Relaxed structures: P63/mmc LaSeF(10-10) on Fm-3m NaBr(100)

1 cell of LaSeF(10-10) on 2 of NaBr(100), with [1-210] along [011]; the film is strained by +1.7% and −1.0% in the plane and +0.2% along its normal. The learned potential PET-MAD placed the film on the substrate, for up to three pairs of terminations. DFT then relaxed up to 6 Å on each side of the interface, with the rest of the substrate held and the rest of the film rigid, and the same atoms of each slab alone.

The interface (14 Br, 10 F, 10 La, 14 Na and 10 Se atoms), relaxed in r2SCAN+rVV10:
58
Lattice="4.165 0 0 0 8.3299 0 0 0 51.84" pbc="T T F"
Br 2.084 2.077 6.575
Br 2.084 6.242 6.575
Na 0.003 4.162 6.704
Na 0.003 8.327 6.704
Na 2.091 2.085 9.565
Br 0 4.162 9.603
Na 2.091 6.25 9.565
Br 0 8.327 9.603
Na 0 0 12.535
Br 2.083 2.083 12.535
Na 0 4.165 12.535
Br 2.083 6.247 12.535
Br 0 0 15.48
Na 2.083 2.083 15.48
Br 0 4.165 15.48
Na 2.083 6.247 15.48
Na 0 0 18.426
Br 2.083 2.083 18.426
Na 0 4.165 18.426
Br 2.083 6.247 18.426
Br 0.002 4.158 21.269
Na 2.084 1.996 21.414
Na 2.084 6.318 21.419
Br 0.002 8.321 21.454
Na 0.004 4.152 23.963
Br 2.086 2.064 24.526
Br 2.086 6.227 24.543
Na 0.004 8.316 25.267
F 0.004 4.129 26.066
La 2.086 4.123 27.17
Se 0.004 1.949 28.302
Se 0.004 6.284 28.319
F 2.086 4.114 29.55
La 2.087 8.284 29.562
La 0.004 4.118 30.768
F 0.004 8.285 30.8
Se 2.086 2.04 31.986
Se 2.086 6.198 31.986
F 0.004 4.119 33.208
La 0.004 8.284 33.197
La 2.086 4.119 34.429
F 2.086 8.284 34.417
Se 0.003 2.037 35.636
Se 0.004 6.201 35.639
La 2.086 8.284 36.846
F 2.086 4.119 36.857
La 0.004 4.119 38.078
F 0.004 8.284 38.066
Se 2.082 2.042 39.283
Se 2.083 6.192 39.285
F 0.004 4.116 40.495
La 0.005 8.284 40.495
La 2.086 4.117 41.747
F 2.088 8.283 41.707
Se 0.004 2.061 42.917
Se 0.006 6.177 42.918
La 2.087 8.284 44.068
F 0.005 8.284 45.289

The strained slab of P63/mmc LaSeF(10-10) alone (10 F, 10 La and 10 Se atoms), relaxed in r2SCAN+rVV10:
30
Lattice="4.165 0 0 0 8.3299 0 0 0 33.6" pbc="T T F"
F 0.005 4.112 7.143
La 2.088 4.112 8.369
Se 0.005 1.998 9.491
Se 0.004 6.226 9.492
F 2.087 4.112 10.719
La 2.089 8.277 10.712
La 0.005 4.111 11.943
F 0.005 8.275 11.937
Se 2.088 2.023 13.141
Se 2.088 6.199 13.141
F 0.006 4.11 14.369
La 0.006 8.275 14.358
La 2.089 4.11 15.59
F 2.089 8.275 15.579
Se 0.006 2.029 16.797
Se 0.007 6.193 16.8
F 2.089 4.11 18.018
La 2.089 8.275 18.007
La 0.006 4.11 19.239
F 0.007 8.275 19.227
Se 2.084 2.034 20.444
Se 2.086 6.184 20.446
F 0.007 4.107 21.656
La 0.008 8.275 21.656
La 2.089 4.108 22.908
F 2.091 8.274 22.868
Se 0.006 2.052 24.079
Se 0.008 6.168 24.079
La 2.089 8.275 25.229
F 0.007 8.275 26.45
